Relaxed structures from a DFT study of a Si dangling bond (backed by three C) near the interface of SiO2 on the polar faces of 4H-SiC (model 2)

They can include metastable forms and reference structures, such as a clean host or a free molecule. Learned potentials proposed many of the starting structures, and made any amorphous part.

A periodic cell (C182H15O124Si238, charge +1), relaxed in HSE06:
559
Lattice="10.6704 11.089 0 -11.524 11.089 0 -0.5752 0.4311 25.8088" pbc="T T T"
C -2.28 4.261 0.745
C -5.278 5.073 0.707
C 2.791 5.805 0.735
C -4.025 10.177 0.677
C 7.073 10.176 0.677
C -6.978 10.985 0.693
C 4.119 10.985 0.691
C -9.938 11.713 0.695
C 1.16 11.714 0.692
C -1.843 12.409 0.672
C 9.253 12.409 0.673
C -7.838 13.962 0.718
C 3.26 13.962 0.716
C -2.707 15.351 0.745
C -5.706 16.162 0.711
C 2.365 16.894 0.735
C 0.701 3.565 0.822
C -0.187 6.511 0.787
C -3.14 7.255 0.785
C -6.136 7.998 0.77
C 4.962 7.998 0.77
C 1.96 8.741 0.788
C -0.997 9.477 0.788
C -4.84 13.156 0.783
C 6.257 13.156 0.782
C 0.274 14.654 0.82
C -0.613 17.6 0.788
C -3.567 18.345 0.786
C 1.533 19.83 0.79
C -1.424 20.566 0.791
Si -7.417 9.232 1.323
Si 3.68 9.232 1.322
Si -2.292 10.699 1.305
Si 8.805 10.698 1.307
Si -8.258 12.227 1.348
Si 2.84 12.227 1.346
Si -6.124 14.406 1.332
Si 4.974 14.406 1.33
Si 0.281 1.827 1.356
Si 2.401 4.078 1.391
Si -0.592 4.783 1.413
Si -3.552 5.526 1.353
Si 4.51 6.291 1.357
Si 1.524 7.028 1.392
Si -1.445 7.759 1.387
Si -4.435 8.465 1.377
Si 6.662 8.465 1.378
Si -10.39 9.993 1.353
Si 0.707 9.993 1.351
Si -5.272 11.442 1.359
Si 5.826 11.442 1.359
Si -0.145 12.916 1.354
Si -3.13 13.633 1.355
Si 7.967 13.633 1.356
Si 1.975 15.166 1.39
Si -1.018 15.871 1.413
Si -3.978 16.615 1.354
Si 4.084 17.38 1.355
Si 1.098 18.116 1.393
Si -1.872 18.847 1.388
C 0.272 1.832 3.25
C -3.57 5.526 3.249
C 4.527 6.275 3.25
C -7.414 9.25 3.23
C 3.683 9.251 3.229
C -10.4 9.99 3.249
C 0.698 9.99 3.246
C -2.309 10.708 3.216
C 8.789 10.708 3.218
C -5.278 11.441 3.248
C 5.82 11.441 3.247
C -8.259 12.203 3.242
C 2.838 12.203 3.24
C -0.155 12.921 3.247
C -3.135 13.654 3.247
C 7.963 13.654 3.248
C -6.127 14.418 3.231
C 4.971 14.418 3.23
C -3.997 16.615 3.25
C 4.101 17.363 3.249
C 2.405 4.064 3.272
C -0.587 4.793 3.288
C 1.544 7.021 3.273
C -1.439 7.755 3.272
C -4.427 8.487 3.263
C 6.67 8.488 3.264
C 1.978 15.152 3.271
C -1.014 15.882 3.287
C 1.118 18.109 3.274
C -1.865 18.844 3.274
Si 0.697 3.559 3.889
Si -2.296 4.291 3.881
Si 2.826 5.787 3.886
Si -0.159 6.525 3.892
Si -3.145 7.254 3.876
Si -6.14 8.004 3.862
Si 4.956 8.006 3.862
Si 1.975 8.756 3.866
Si -1.012 9.487 3.86
Si -4 10.213 3.868
Si 7.096 10.213 3.869
Si -6.986 10.963 3.866
Si 4.11 10.964 3.866
Si -9.968 11.702 3.876
Si 1.129 11.702 3.875
Si -1.862 12.424 3.864
Si 9.234 12.424 3.865
Si -4.849 13.175 3.859
Si 6.248 13.175 3.859
Si -7.831 13.925 3.876
Si 3.266 13.924 3.875
Si 0.27 14.647 3.889
Si -2.722 15.379 3.881
Si -5.708 16.135 3.868
Si 5.389 16.134 3.868
Si 2.4 16.875 3.886
Si -0.586 17.613 3.893
Si -3.572 18.344 3.877
Si 1.548 19.844 3.867
Si -1.439 20.576 3.861
C -6.142 7.999 5.748
C 4.955 8 5.748
C -1.007 9.486 5.748
C -4.855 13.181 5.748
C 6.242 13.181 5.75
C 0.699 3.562 5.779
C -2.294 4.293 5.766
C 2.827 5.78 5.768
C -0.152 6.521 5.771
C -3.142 7.252 5.758
C 1.974 8.75 5.753
C -3.996 10.222 5.75
C 7.101 10.223 5.752
C -6.99 10.965 5.755
C 4.107 10.966 5.753
C -9.97 11.703 5.769
C 1.127 11.704 5.765
C -1.857 12.433 5.751
C 9.24 12.433 5.755
C -7.836 13.918 5.769
C 3.261 13.918 5.767
C 0.272 14.651 5.776
C -2.721 15.382 5.765
C -5.71 16.129 5.755
C 5.388 16.128 5.755
C 2.4 16.868 5.767
C -0.578 17.609 5.772
C -3.569 18.341 5.759
C 1.547 19.838 5.756
C -1.434 20.576 5.752
Si 1.981 2.335 6.403
Si -1.01 3.068 6.397
Si 4.111 4.556 6.398
Si 1.125 5.29 6.405
Si -1.855 6.016 6.381
Si -4.856 6.762 6.371
Si 6.24 6.764 6.371
Si 3.242 7.508 6.374
Si 0.269 8.251 6.387
Si -2.711 8.986 6.364
Si 8.384 8.986 6.365
Si -5.71 9.726 6.363
Si 5.385 9.728 6.365
Si -8.694 10.469 6.391
Si 2.403 10.47 6.392
Si -0.582 11.206 6.391
Si 10.515 11.206 6.392
Si -3.567 11.956 6.368
Si 7.528 11.957 6.37
Si -6.555 12.686 6.39
Si 4.541 12.686 6.393
Si 1.555 13.423 6.404
Si -1.436 14.155 6.398
Si -4.428 14.902 6.394
Si 6.668 14.902 6.395
Si 3.684 15.642 6.399
Si 0.698 16.376 6.406
Si -2.282 17.104 6.381
Si 2.817 18.594 6.373
Si -0.159 19.337 6.387
C -2.71 8.984 8.245
C -5.711 9.722 8.248
C 5.386 9.725 8.249
C -3.139 20.074 8.247
C -1.006 3.07 8.299
C -4.001 3.817 8.297
C 1.128 5.287 8.306
C -1.841 6.005 8.262
C -4.855 6.758 8.256
C 3.23 7.501 8.254
C 0.268 8.247 8.284
C -8.696 10.468 8.295
C 2.402 10.469 8.289
C -11.682 11.205 8.299
C -0.585 11.205 8.29
C -3.564 11.971 8.25
C 7.532 11.972 8.254
C -6.553 12.687 8.292
C 4.544 12.688 8.293
C -9.543 13.423 8.308
C 1.554 13.424 8.302
C -1.433 14.158 8.297
C -4.428 14.906 8.295
C -7.416 15.645 8.299
C 3.681 15.643 8.299
C 0.7 16.375 8.306
C -2.269 17.095 8.262
C -5.282 17.85 8.256
C 2.804 18.587 8.254
C -0.16 19.335 8.286
Si -3.121 7.238 8.827
Si -6.162 7.982 8.833
Si 4.933 7.986 8.835
Si -3.989 10.243 8.818
Si 7.103 10.244 8.82
Si -3.549 18.326 8.828
Si -1.441 1.352 8.913
Si 0.697 3.568 8.924
Si -2.291 4.3 8.919
Si -5.285 5.048 8.921
Si 2.829 5.791 8.927
Si -0.152 6.523 8.919
Si 1.974 8.742 8.904
Si -1.014 9.475 8.9
Si -6.976 10.953 8.889
Si 4.115 10.956 8.898
Si -9.977 11.7 8.913
Si 1.119 11.7 8.919
Si -1.863 12.439 8.916
Si -4.842 13.183 8.914
Si 6.25 13.184 8.919
Si -7.831 13.922 8.916
Si 3.261 13.919 8.925
Si 0.272 14.652 8.931
Si -2.716 15.386 8.918
Si -5.709 16.139 8.918
Si 2.401 16.874 8.929
Si -0.579 17.606 8.919
Si 1.547 19.823 8.897
Si -1.444 20.56 8.895
C -3.112 7.228 10.673
C -6.173 7.969 10.684
C 4.922 7.974 10.685
C -3.985 10.248 10.661
C 7.11 10.251 10.665
C -3.541 18.318 10.674
C -1.442 1.347 10.824
C 0.696 3.574 10.828
C -2.295 4.301 10.82
C -5.289 5.044 10.827
C 2.827 5.796 10.835
C -0.149 6.528 10.822
C -9.113 8.738 10.794
C 1.982 8.746 10.794
C -1.013 9.47 10.793
C -6.968 10.947 10.783
C 4.123 10.952 10.786
C -9.979 11.701 10.844
C 1.114 11.702 10.813
C -1.865 12.435 10.816
C -4.838 13.178 10.817
C 6.258 13.179 10.823
C -7.831 13.925 10.816
C 3.262 13.919 10.817
C 0.269 14.658 10.827
C -2.723 15.389 10.817
C -5.715 16.137 10.824
C 2.4 16.88 10.839
C -0.578 17.613 10.823
C -1.446 20.556 10.796
Si -4.424 8.484 11.092
Si 6.669 8.486 11.095
Si 0.242 1.871 11.435
Si -3.577 5.561 11.412
Si -1.46 7.745 11.416
Si -7.384 9.206 11.394
Si 3.707 9.216 11.4
Si 0.7 9.967 11.429
Si -2.309 10.695 11.396
Si 8.778 10.693 11.4
Si -5.241 11.43 11.393
Si 5.842 11.433 11.399
Si -8.227 12.191 11.384
Si 2.834 12.184 11.417
Si -4.001 16.648 11.412
Si -1.891 18.823 11.417
Si 0.265 21.024 11.395
Si -2.713 2.582 11.483
Si 2.407 4.074 11.459
Si -0.596 4.811 11.452
Si -6.562 6.285 11.466
Si 4.536 6.292 11.462
Si 1.555 7.047 11.472
Si -0.167 12.939 11.466
Si -3.131 13.665 11.477
Si -6.115 14.404 11.46
Si 4.969 14.398 11.467
Si 1.978 15.149 11.465
Si -1.02 15.887 11.452
Si 1.127 18.12 11.472
C -4.43 8.473 12.816
C 6.666 8.477 12.818
C -0.602 4.815 13.342
C -3.592 5.594 13.308
C -1.493 7.743 13.348
C -7.34 9.198 13.294
C 3.755 9.208 13.302
C -10.397 9.952 13.334
C 0.701 9.964 13.323
C -2.334 10.659 13.292
C 8.761 10.66 13.297
C -5.22 11.397 13.298
C 5.874 11.401 13.307
C -8.228 12.173 13.31
C 2.843 12.169 13.297
C -1.037 15.904 13.343
C -4.018 16.685 13.309
C -1.921 18.831 13.348
C 0.253 1.861 13.426
C -2.688 2.578 13.426
C 2.41 4.076 13.356
C -6.553 6.298 13.448
C 4.544 6.304 13.441
C 1.552 7.087 13.392
C -0.184 12.951 13.387
C -3.124 13.666 13.416
C -6.115 14.378 13.379
C 4.979 14.373 13.389
C 1.981 15.155 13.365
C 1.122 18.17 13.391
Si -9.963 11.699 13.518
Si -3.319 7.425 13.834
Si -4.045 9.964 13.814
Si 7.034 9.967 13.82
Si -6.905 10.912 13.842
Si 4.162 10.942 13.839
Si -3.755 18.515 13.837
Si -5.885 8.055 13.855
Si 5.201 8.067 13.854
Si -1.024 9.457 13.874
Si 1.117 11.701 13.911
Si -7.84 13.916 13.943
Si -5.686 16.137 13.947
Si -1.477 20.538 13.881
Si 0.692 3.633 14.001
Si -2.323 4.374 13.969
Si -5.26 5.036 13.952
Si 2.801 5.826 14.027
Si -0.179 6.552 13.953
Si -9.03 8.806 14.004
Si 2.051 8.834 14.009
Si -1.876 12.347 13.998
Si 9.204 12.337 14.017
Si -4.82 13.107 13.976
Si 6.274 13.109 13.985
Si 3.246 13.878 13.953
Si 0.25 14.695 13.992
Si -2.756 15.452 13.969
Si 2.371 16.894 14.031
Si -0.612 17.629 13.955
C -4.414 8.499 15.127
C 6.677 8.5 15.13
H 1.088 11.697 15.377
O -1.129 9.439 15.504
O -6.811 10.83 15.464
O 4.266 10.875 15.465
O -1.549 20.521 15.508
O 0.696 3.886 15.637
O -2.489 4.544 15.604
O -5.091 5.042 15.584
O -0.053 6.423 15.587
O -8.874 9.211 15.625
O 2.242 9.219 15.641
O -1.808 11.999 15.624
O 9.31 11.989 15.636
O -4.777 12.958 15.601
O 6.352 12.972 15.612
O 3.166 13.749 15.575
O -7.922 13.804 15.558
O 0.255 14.967 15.632
O -2.945 15.591 15.608
O -5.531 16.155 15.578
O -0.487 17.507 15.588
O 2.502 5.767 15.665
O 2.065 16.851 15.668
H -4.398 8.512 16.211
H 6.69 8.511 16.214
Si 1.012 5.384 16.259
Si 0.575 16.456 16.256
Si -3.791 4.84 16.536
Si -7.936 10.258 16.475
Si 3.191 10.254 16.5
Si -1.508 10.637 16.496
Si 9.587 10.621 16.509
Si -4.244 15.904 16.538
O -8.701 11.631 16.937
Si -7.984 13.111 17.005
Si 3.15 13.106 17.049
O 2.509 11.597 17.14
Si -4.978 13.181 17.188
Si 6.17 13.215 17.2
O -2.778 10.232 17.438
O 8.318 10.219 17.446
O -3.604 6.101 17.502
O -0.259 10.814 17.495
O -4.593 14.698 17.528
O 6.609 14.718 17.54
O -4.008 17.141 17.523
O -0.679 21.886 17.494
O 4.05 9.521 17.642
O -6.504 12.884 17.586
O 4.646 12.98 17.617
O -7.141 9.586 17.694
O 0.4 16.57 17.849
O 0.839 5.494 17.851
O -8.749 14.144 17.98
O 2.361 14.154 17.996
O -4.034 12.326 18.138
O 7.099 12.334 18.142
O -5.298 7.781 18.446
O 5.795 7.705 18.472
Si -3.183 11.123 18.742
Si 7.921 11.117 18.751
O 0.766 1.802 18.873
Si -4.21 6.67 18.881
Si -6.615 8.609 18.856
Si 4.5 8.577 18.852
O 0.333 12.909 18.881
Si -4.617 17.713 18.9
Si -11.357 11.443 18.97
Si -0.269 11.462 18.967
O -7.787 7.547 19.085
O 3.286 7.563 19.09
Si -9.585 13.856 19.337
Si 1.517 13.861 19.345
Si 0.553 5.41 19.448
Si 0.129 16.496 19.449
O -1.809 11.581 19.452
O 9.302 11.554 19.461
O -2.991 7.442 19.575
O -3.412 18.519 19.58
O 1.102 3.99 19.944
O -4.792 5.534 19.908
O -0.978 5.761 19.861
O -0.507 8.342 19.938
O -4.045 10.419 19.897
O 7.056 10.418 19.902
O -5.178 16.579 19.938
O -1.401 16.845 19.873
O -0.934 19.431 19.938
O -10.439 10.626 20.02
O 0.639 10.639 20.023
O 0.688 15.087 19.96
O 4.772 9.358 20.245
O 3.791 5.263 20.313
O 1.418 6.435 20.339
Si -1.597 7.201 20.312
O -6.34 9.374 20.256
O 3.343 16.337 20.328
O 0.991 17.54 20.322
Si -2.017 18.285 20.319
Si 2.994 6.66 20.381
O -6.205 11.922 20.391
O 4.889 11.911 20.39
O -8.587 13.212 20.417
O 2.509 13.21 20.43
Si 2.568 17.745 20.379
Si -5.397 10.585 20.764
Si 5.698 10.576 20.762
Si 0.172 9.422 20.946
Si -6.297 15.942 20.931
Si 4.795 15.946 20.919
Si -0.249 20.504 20.949
Si -7.171 12.963 21.143
Si 3.932 12.964 21.14
O -6.308 14.338 21.117
O 4.802 14.338 21.096
O -7.616 7.408 21.717
O 3.478 7.409 21.721
O 1.376 8.86 21.84
O 0.951 19.941 21.846
O -1.931 7.421 21.888
O -2.351 18.513 21.894
O -0.991 9.873 21.983
O -1.409 20.964 21.983
O -5.717 5.439 22.429
O -5.062 10.623 22.351
O 6.034 10.615 22.35
O -6.154 16.533 22.438
O -7.547 12.306 22.578
O 3.565 12.31 22.58
Si -8.407 8.425 22.67
Si 2.684 8.429 22.669
Si -1.773 8.743 22.82
Si -2.193 19.836 22.822
O -7.571 9.733 23.098
O 3.525 9.735 23.095
O -3.119 9.368 23.41
O 7.985 9.373 23.41
Si -4.098 10.63 23.649
Si 6.999 10.631 23.648
Si -8.011 11.19 23.643
Si 3.091 11.194 23.64
O -3.365 12.067 23.785
O 7.728 12.07 23.785
O -9.622 11.073 23.886
O 1.479 11.077 23.881
Si -6.026 15.804 23.868
Si 5.075 15.804 23.862
O -4.085 4.202 23.98
O -4.513 15.294 23.98
O -0.42 1.158 24.105
O 2.699 4.944 24.085
O 2.433 7.639 24.052
O -0.89 8.295 24.098
O -0.844 12.25 24.103
O -6.947 14.473 24.064
O 4.151 14.475 24.059
O 2.273 16.034 24.084
O 2.015 18.725 24.054
O -1.314 19.387 24.103
O -1.75 3.368 24.222
O -2.137 6.004 24.232
O -9.628 13.591 24.154
O 1.47 13.594 24.152
O -2.178 14.458 24.22
O -2.563 17.095 24.233
O 0.447 6.027 24.257
O 0.021 17.12 24.256
Si -1.816 1.799 24.614
Si -10.434 12.259 24.645
Si 0.666 12.261 24.642
Si -2.241 12.888 24.613
Si -2.713 4.578 24.712
Si 1.988 6.235 24.707
Si -8.455 14.567 24.681
Si 2.644 14.568 24.678
Si -3.14 15.669 24.712
Si 1.562 17.323 24.708
Si -0.848 6.827 24.767
Si -1.273 17.918 24.768
O -5.875 5.771 25.078
O -4.844 10.38 25.064
O 6.255 10.377 25.064
O -7.382 11.625 25.073
O 3.718 11.625 25.072
O -6.305 16.86 25.083
H 0.121 4.019 25.536
H -3.734 7.711 25.498
H -6.678 8.417 25.485
H 4.42 8.416 25.485
H 1.352 9.157 25.504
H -1.544 9.857 25.507
H -5.422 13.538 25.499
H 5.677 13.538 25.499
H -0.305 15.109 25.534
H -4.16 18.8 25.499
H 0.924 20.247 25.506
H -1.97 20.946 25.509
